Relaxed surfaces of Pd6Se (Pnma)

Miller indices refer to the conventional cell with roughly a = 9.9 Å, b = 8.9 Å, c = 5.2 Å. A slab's termination, or an adsorbate's site, needn't be the most stable one. Unless it was free, the lattice is the bulk crystal's, which may come from another functional.

A (110) slab (48 Pd and 8 Se atoms), relaxed in r2SCAN with the first 28 atoms held:
56
Lattice="5.1879 0 0 0 13.1471 0 0 0 27.0742" pbc="T T F"
Pd 1.971 7.856 10.412
Pd 4.182 11.706 10.612
Pd 1.588 5.038 10.697
Pd 4.565 8.888 10.897
Pd 0.623 1.991 11.191
Se 4.735 4.085 11.565
Pd 3.887 6.308 11.692
Pd 1.293 12.576 11.97
Pd 2.426 10.043 12.124
Pd 2.762 3.104 12.457
Pd 3.895 0.571 12.611
Pd 1.301 6.839 12.89
Se 0.453 9.062 13.017
Pd 4.565 11.156 13.39
Pd 0.623 4.259 13.684
Pd 3.6 8.109 13.884
Pd 1.006 1.442 13.969
Pd 3.217 5.292 14.169
Pd 1.971 11.542 14.464
Se 3.047 0.488 14.837
Pd 3.895 2.712 14.964
Pd 1.301 8.979 15.242
Pd 0.168 6.447 15.396
Pd 5.02 12.654 15.729
Pd 3.887 10.122 15.883
Pd 1.293 3.242 16.162
Se 2.141 5.466 16.289
Pd 3.217 7.56 16.662
Se 3.182 7.746 7.242
Pd 0.644 11.349 7.476
Pd 3.516 2.084 7.6
Pd 3.306 12.374 7.762
Pd 1.055 8.649 7.904
Pd 1.905 5.965 8.271
Pd 3.733 9.741 8.456
Pd 0.264 0.689 8.721
Pd 1.299 3.219 8.678
Pd 4.544 6.873 9.013
Pd 3.946 4.216 9.275
Se 2.115 12.776 9.731
Pd 1.332 10.523 9.82
Pd 3.229 1.679 10.172
Pd 4.209 4.472 16.933
Pd 2.118 0.731 16.985
Pd 1.415 10.943 17.099
Pd 4.74 1.596 17.757
Pd 0.575 8.354 17.78
Pd 3.789 12.015 18.093
Pd 2.587 3.105 18.602
Pd 1.638 5.911 18.576
Pd 3.187 9.362 18.558
Pd 4.219 6.411 18.884
Se 0.162 10.351 19.134
Pd 1.108 12.697 19.137
Pd 5.14 3.937 19.322
Se 0.972 1.836 19.788

A (110) slab (48 Pd and 8 Se atoms), relaxed in r2SCAN with the first 41 atoms held:
56
Lattice="5.1879 0 0 0 13.1471 0 0 0 27.0742" pbc="T T F"
Se 3.182 7.746 5.992
Pd 0.644 11.349 6.226
Pd 3.516 2.084 6.35
Pd 3.306 12.374 6.512
Pd 1.055 8.649 6.654
Pd 1.905 5.965 7.021
Pd 3.733 9.741 7.206
Pd 1.299 3.219 7.428
Pd 0.264 0.689 7.471
Pd 4.544 6.873 7.763
Pd 3.946 4.216 8.025
Se 2.115 12.776 8.481
Pd 1.332 10.523 8.57
Pd 3.229 1.679 8.922
Pd 1.971 7.856 9.162
Pd 1.588 5.038 9.447
Pd 4.182 11.706 9.362
Pd 4.565 8.888 9.647
Pd 0.623 1.991 9.941
Se 4.735 4.085 10.315
Pd 3.887 6.308 10.442
Pd 1.293 12.576 10.72
Pd 2.426 10.043 10.874
Pd 2.762 3.104 11.207
Pd 3.895 0.571 11.361
Pd 1.301 6.839 11.64
Se 0.453 9.062 11.767
Pd 4.565 11.156 12.14
Pd 0.623 4.259 12.434
Pd 3.6 8.109 12.634
Pd 1.006 1.442 12.719
Pd 3.217 5.292 12.919
Pd 1.971 11.542 13.214
Se 3.047 0.488 13.587
Pd 3.895 2.712 13.714
Pd 1.301 8.979 13.992
Pd 0.168 6.447 14.146
Pd 5.02 12.654 14.479
Pd 3.887 10.122 14.633
Pd 1.293 3.242 14.912
Se 2.141 5.466 15.039
Pd 3.141 7.574 15.335
Pd 2.103 0.734 15.732
Pd 4.206 4.465 15.678
Pd 1.394 10.938 15.847
Pd 4.718 1.608 16.496
Pd 0.501 8.358 16.499
Pd 3.756 12.006 16.833
Pd 1.558 5.936 17.302
Pd 3.138 9.331 17.288
Pd 2.565 3.125 17.353
Pd 4.135 6.413 17.585
Se 0.111 10.349 17.868
Pd 1.065 12.7 17.872
Pd 5.109 3.947 18.086
Se 0.948 1.843 18.524

A (110) slab with C added as an adsorbate (1 C, 48 Pd and 8 Se atoms), relaxed in r2SCAN with the first 41 atoms held:
57
Lattice="5.1879 0 0 0 13.1471 0 0 0 27.0742" pbc="T T F"
Se 0.972 1.836 6.036
Pd 5.14 3.937 6.502
Se 0.162 10.351 6.69
Pd 1.108 12.697 6.688
Pd 4.219 6.411 6.94
Pd 2.587 3.105 7.222
Pd 1.638 5.911 7.248
Pd 3.187 9.362 7.266
Pd 3.789 12.015 7.731
Pd 0.575 8.354 8.044
Pd 4.74 1.596 8.067
Pd 1.415 10.943 8.726
Pd 2.118 0.731 8.839
Pd 4.209 4.472 8.891
Pd 3.217 7.56 9.162
Se 2.141 5.466 9.536
Pd 1.293 3.242 9.663
Pd 3.887 10.122 9.941
Pd 5.02 12.654 10.095
Pd 0.168 6.447 10.428
Pd 1.301 8.979 10.582
Pd 3.895 2.712 10.86
Se 3.047 0.488 10.987
Pd 1.971 11.542 11.361
Pd 3.217 5.292 11.655
Pd 1.006 1.442 11.855
Pd 3.6 8.109 11.94
Pd 0.623 4.259 12.14
Pd 4.565 11.156 12.434
Se 0.453 9.062 12.808
Pd 1.301 6.839 12.935
Pd 3.895 0.571 13.213
Pd 2.762 3.104 13.367
Pd 2.426 10.043 13.7
Pd 1.293 12.576 13.854
Pd 3.887 6.308 14.132
Se 4.735 4.085 14.259
Pd 0.623 1.991 14.633
Pd 4.565 8.888 14.927
Pd 1.588 5.038 15.127
Pd 4.182 11.706 15.212
Pd 1.948 7.796 15.521
Pd 3.262 1.662 15.728
Pd 1.301 10.45 16.049
Se 2.112 12.674 16.067
Pd 3.814 4.213 16.685
Pd 4.426 6.862 16.8
Pd 0.208 0.555 17.226
C 4.563 2.423 17.182
Pd 1.174 3.179 17.182
Pd 3.633 9.624 17.368
Pd 1.747 5.9 17.619
Pd 0.955 8.58 17.974
Pd 3.09 12.228 18.152
Pd 0.437 11.241 18.379
Pd 3.238 1.879 18.452
Se 3.079 7.643 18.628

A (110) slab with C added as an adsorbate (1 C, 48 Pd and 8 Se atoms), relaxed in r2SCAN with the first 41 atoms held:
57
Lattice="5.1879 0 0 0 13.1471 0 0 0 27.0742" pbc="T T F"
Se 0.972 1.836 6.036
Pd 5.14 3.937 6.502
Se 0.162 10.351 6.69
Pd 1.108 12.697 6.688
Pd 4.219 6.411 6.94
Pd 2.587 3.105 7.222
Pd 1.638 5.911 7.248
Pd 3.187 9.362 7.266
Pd 3.789 12.015 7.731
Pd 0.575 8.354 8.044
Pd 4.74 1.596 8.067
Pd 1.415 10.943 8.726
Pd 2.118 0.731 8.839
Pd 4.209 4.472 8.891
Pd 3.217 7.56 9.162
Se 2.141 5.466 9.536
Pd 1.293 3.242 9.663
Pd 3.887 10.122 9.941
Pd 5.02 12.654 10.095
Pd 0.168 6.447 10.428
Pd 1.301 8.979 10.582
Pd 3.895 2.712 10.86
Se 3.047 0.488 10.987
Pd 1.971 11.542 11.361
Pd 3.217 5.292 11.655
Pd 1.006 1.442 11.855
Pd 3.6 8.109 11.94
Pd 0.623 4.259 12.14
Pd 4.565 11.156 12.434
Se 0.453 9.062 12.808
Pd 1.301 6.839 12.935
Pd 3.895 0.571 13.213
Pd 2.762 3.104 13.367
Pd 2.426 10.043 13.7
Pd 1.293 12.576 13.854
Pd 3.887 6.308 14.132
Se 4.735 4.085 14.259
Pd 0.623 1.991 14.633
Pd 4.565 8.888 14.927
Pd 1.588 5.038 15.127
Pd 4.182 11.706 15.212
Pd 1.949 7.786 15.581
Pd 3.261 1.73 15.718
Pd 1.346 10.518 16.048
Se 2.159 12.792 16.074
Pd 3.929 4.431 16.555
Pd 4.556 6.997 16.846
Pd 0.163 0.515 17.048
Pd 0.985 3.07 17.188
Pd 3.747 9.749 17.374
C 2.527 3.931 17.827
Pd 1.888 5.807 17.763
Pd 1.081 8.665 18.028
Pd 3.202 12.389 18.129
Pd 3.502 2.339 18.33
Pd 0.571 11.332 18.408
Se 3.213 7.785 18.669

A (110) slab with C added as an adsorbate (1 C, 48 Pd and 8 Se atoms), relaxed in r2SCAN with the first 41 atoms held:
57
Lattice="5.1879 0 0 0 13.1471 0 0 0 27.0742" pbc="T T F"
Se 0.972 1.836 6.036
Pd 5.14 3.937 6.502
Se 0.162 10.351 6.69
Pd 1.108 12.697 6.688
Pd 4.219 6.411 6.94
Pd 2.587 3.105 7.222
Pd 1.638 5.911 7.248
Pd 3.187 9.362 7.266
Pd 3.789 12.015 7.731
Pd 0.575 8.354 8.044
Pd 4.74 1.596 8.067
Pd 1.415 10.943 8.726
Pd 2.118 0.731 8.839
Pd 4.209 4.472 8.891
Pd 3.217 7.56 9.162
Se 2.141 5.466 9.536
Pd 1.293 3.242 9.663
Pd 3.887 10.122 9.941
Pd 5.02 12.654 10.095
Pd 0.168 6.447 10.428
Pd 1.301 8.979 10.582
Pd 3.895 2.712 10.86
Se 3.047 0.488 10.987
Pd 1.971 11.542 11.361
Pd 3.217 5.292 11.655
Pd 1.006 1.442 11.855
Pd 3.6 8.109 11.94
Pd 0.623 4.259 12.14
Pd 4.565 11.156 12.434
Se 0.453 9.062 12.808
Pd 1.301 6.839 12.935
Pd 3.895 0.571 13.213
Pd 2.762 3.104 13.367
Pd 2.426 10.043 13.7
Pd 1.293 12.576 13.854
Pd 3.887 6.308 14.132
Se 4.735 4.085 14.259
Pd 0.623 1.991 14.633
Pd 4.565 8.888 14.927
Pd 1.588 5.038 15.127
Pd 4.182 11.706 15.212
Pd 2.012 7.861 15.438
Pd 3.055 1.159 15.62
Pd 1.374 10.533 16.009
Se 0.899 0.016 16.202
Pd 3.575 3.748 16.469
Pd 5.056 6.499 16.658
Pd 0.867 3.976 17.427
Pd 2.439 6.171 17.505
Pd 3.682 9.57 17.474
Pd 4.857 1.458 17.614
Pd 2.948 12.28 17.67
C 1.965 10.511 17.885
Pd 1.131 8.681 18.046
Pd 2.264 1.83 18.053
Pd 0.33 11.521 18.331
Se 4.141 7.466 18.64

A (110) slab (48 Pd and 8 Se atoms), relaxed in r2SCAN with the first 41 atoms held:
56
Lattice="5.1879 0 0 0 13.1471 0 0 0 27.0742" pbc="T T F"
Se 0.972 1.836 6.036
Pd 5.14 3.937 6.502
Se 0.162 10.351 6.69
Pd 1.108 12.697 6.688
Pd 4.219 6.411 6.94
Pd 2.587 3.105 7.222
Pd 1.638 5.911 7.248
Pd 3.187 9.362 7.266
Pd 3.789 12.015 7.731
Pd 0.575 8.354 8.044
Pd 4.74 1.596 8.067
Pd 1.415 10.943 8.726
Pd 2.118 0.731 8.839
Pd 4.209 4.472 8.891
Pd 3.217 7.56 9.162
Se 2.141 5.466 9.536
Pd 1.293 3.242 9.663
Pd 3.887 10.122 9.941
Pd 5.02 12.654 10.095
Pd 0.168 6.447 10.428
Pd 1.301 8.979 10.582
Pd 3.895 2.712 10.86
Se 3.047 0.488 10.987
Pd 1.971 11.542 11.361
Pd 3.217 5.292 11.655
Pd 1.006 1.442 11.855
Pd 3.6 8.109 11.94
Pd 0.623 4.259 12.14
Pd 4.565 11.156 12.434
Se 0.453 9.062 12.808
Pd 1.301 6.839 12.935
Pd 3.895 0.571 13.213
Pd 2.762 3.104 13.367
Pd 2.426 10.043 13.7
Pd 1.293 12.576 13.854
Pd 3.887 6.308 14.132
Se 4.735 4.085 14.259
Pd 0.623 1.991 14.633
Pd 4.565 8.888 14.927
Pd 1.588 5.038 15.127
Pd 4.182 11.706 15.212
Pd 1.97 7.8 15.518
Pd 3.222 1.656 15.649
Pd 1.324 10.492 16.011
Se 2.109 12.747 16.091
Pd 3.94 4.207 16.547
Pd 4.502 6.867 16.82
Pd 0.252 0.66 17.089
Pd 1.293 3.189 17.138
Pd 3.7 9.712 17.376
Pd 1.86 5.908 17.595
Pd 1.009 8.631 17.957
Pd 3.281 12.356 18.074
Pd 3.517 2.067 18.218
Pd 0.612 11.333 18.343
Se 3.134 7.713 18.594

A (110) slab (48 Pd and 8 Se atoms), relaxed in HSE06+D4 with the first 41 atoms held:
56
Lattice="5.1879 0 0 0 13.1471 0 0 0 27.0742" pbc="T T F"
Se 0.972 1.836 6.036
Pd 5.14 3.937 6.502
Se 0.162 10.351 6.69
Pd 1.108 12.697 6.688
Pd 4.219 6.411 6.94
Pd 2.587 3.105 7.222
Pd 1.638 5.911 7.248
Pd 3.187 9.362 7.266
Pd 3.789 12.015 7.731
Pd 0.575 8.354 8.044
Pd 4.74 1.596 8.067
Pd 1.415 10.943 8.726
Pd 2.118 0.731 8.839
Pd 4.209 4.472 8.891
Pd 3.217 7.56 9.162
Se 2.141 5.466 9.536
Pd 1.293 3.242 9.663
Pd 3.887 10.122 9.941
Pd 5.02 12.654 10.095
Pd 0.168 6.447 10.428
Pd 1.301 8.979 10.582
Pd 3.895 2.712 10.86
Se 3.047 0.488 10.987
Pd 1.971 11.542 11.361
Pd 3.217 5.292 11.655
Pd 1.006 1.442 11.855
Pd 3.6 8.109 11.94
Pd 0.623 4.259 12.14
Pd 4.565 11.156 12.434
Se 0.453 9.062 12.808
Pd 1.301 6.839 12.935
Pd 3.895 0.571 13.213
Pd 2.762 3.104 13.367
Pd 2.426 10.043 13.7
Pd 1.293 12.576 13.854
Pd 3.887 6.308 14.132
Se 4.735 4.085 14.259
Pd 0.623 1.991 14.633
Pd 4.565 8.888 14.927
Pd 1.588 5.038 15.127
Pd 4.182 11.706 15.212
Pd 1.985 7.798 15.523
Pd 3.208 1.576 15.638
Pd 1.31 10.495 15.999
Se 2.132 12.684 16.025
Pd 3.932 4.162 16.445
Pd 4.556 6.823 16.752
Pd 0.31 0.572 17.004
Pd 1.291 3.124 17.11
Pd 3.687 9.72 17.321
Pd 1.897 5.859 17.603
Pd 1.004 8.603 17.941
Pd 3.266 12.365 18.002
Pd 3.67 2.084 18.182
Se 3.153 7.704 18.402
Pd 0.627 11.3 18.357

A (110) slab with C added as an adsorbate (1 C, 48 Pd and 8 Se atoms), relaxed in HSE06+D4 with the first 41 atoms held:
57
Lattice="5.1879 0 0 0 13.1471 0 0 0 27.0742" pbc="T T F"
Se 0.972 1.836 6.036
Pd 5.14 3.937 6.502
Se 0.162 10.351 6.69
Pd 1.108 12.697 6.688
Pd 4.219 6.411 6.94
Pd 2.587 3.105 7.222
Pd 1.638 5.911 7.248
Pd 3.187 9.362 7.266
Pd 3.789 12.015 7.731
Pd 0.575 8.354 8.044
Pd 4.74 1.596 8.067
Pd 1.415 10.943 8.726
Pd 2.118 0.731 8.839
Pd 4.209 4.472 8.891
Pd 3.217 7.56 9.162
Se 2.141 5.466 9.536
Pd 1.293 3.242 9.663
Pd 3.887 10.122 9.941
Pd 5.02 12.654 10.095
Pd 0.168 6.447 10.428
Pd 1.301 8.979 10.582
Pd 3.895 2.712 10.86
Se 3.047 0.488 10.987
Pd 1.971 11.542 11.361
Pd 3.217 5.292 11.655
Pd 1.006 1.442 11.855
Pd 3.6 8.109 11.94
Pd 0.623 4.259 12.14
Pd 4.565 11.156 12.434
Se 0.453 9.062 12.808
Pd 1.301 6.839 12.935
Pd 3.895 0.571 13.213
Pd 2.762 3.104 13.367
Pd 2.426 10.043 13.7
Pd 1.293 12.576 13.854
Pd 3.887 6.308 14.132
Se 4.735 4.085 14.259
Pd 0.623 1.991 14.633
Pd 4.565 8.888 14.927
Pd 1.588 5.038 15.127
Pd 4.182 11.706 15.212
Pd 2.085 7.806 15.649
Pd 3.241 1.675 15.74
Se 2.21 12.72 16.014
Pd 1.276 10.557 16.062
Pd 3.939 4.306 16.523
Pd 4.849 6.765 16.649
Pd 0.216 0.415 16.906
Pd 1.038 2.954 17.147
Pd 3.705 9.946 17.301
C 2.576 3.762 17.764
Pd 1.909 5.575 17.846
Se 3.097 7.775 17.877
Pd 0.881 8.687 18.019
Pd 3.113 12.581 18.147
Pd 3.61 2.329 18.424
Pd 0.605 11.35 18.552

A (110) slab with C added as an adsorbate (1 C, 48 Pd and 8 Se atoms), relaxed in HSE06+D4 with the first 41 atoms held:
57
Lattice="5.1879 0 0 0 13.1471 0 0 0 27.0742" pbc="T T F"
Se 0.972 1.836 6.036
Pd 5.14 3.937 6.502
Se 0.162 10.351 6.69
Pd 1.108 12.697 6.688
Pd 4.219 6.411 6.94
Pd 2.587 3.105 7.222
Pd 1.638 5.911 7.248
Pd 3.187 9.362 7.266
Pd 3.789 12.015 7.731
Pd 0.575 8.354 8.044
Pd 4.74 1.596 8.067
Pd 1.415 10.943 8.726
Pd 2.118 0.731 8.839
Pd 4.209 4.472 8.891
Pd 3.217 7.56 9.162
Se 2.141 5.466 9.536
Pd 1.293 3.242 9.663
Pd 3.887 10.122 9.941
Pd 5.02 12.654 10.095
Pd 0.168 6.447 10.428
Pd 1.301 8.979 10.582
Pd 3.895 2.712 10.86
Se 3.047 0.488 10.987
Pd 1.971 11.542 11.361
Pd 3.217 5.292 11.655
Pd 1.006 1.442 11.855
Pd 3.6 8.109 11.94
Pd 0.623 4.259 12.14
Pd 4.565 11.156 12.434
Se 0.453 9.062 12.808
Pd 1.301 6.839 12.935
Pd 3.895 0.571 13.213
Pd 2.762 3.104 13.367
Pd 2.426 10.043 13.7
Pd 1.293 12.576 13.854
Pd 3.887 6.308 14.132
Se 4.735 4.085 14.259
Pd 0.623 1.991 14.633
Pd 4.565 8.888 14.927
Pd 1.588 5.038 15.127
Pd 4.182 11.706 15.212
Pd 1.978 7.793 15.528
Pd 3.23 1.589 15.745
Pd 1.288 10.428 16.031
Se 2.123 12.584 16.009
Pd 3.865 4.162 16.56
Pd 4.536 6.81 16.744
C 4.623 2.367 17.012
Pd 0.258 0.519 17.088
Pd 1.197 3.141 17.142
Pd 3.679 9.674 17.32
Pd 1.853 5.87 17.621
Pd 0.986 8.569 17.984
Pd 3.193 12.298 18.039
Se 3.153 7.671 18.435
Pd 0.575 11.275 18.387
Pd 3.444 2.003 18.459
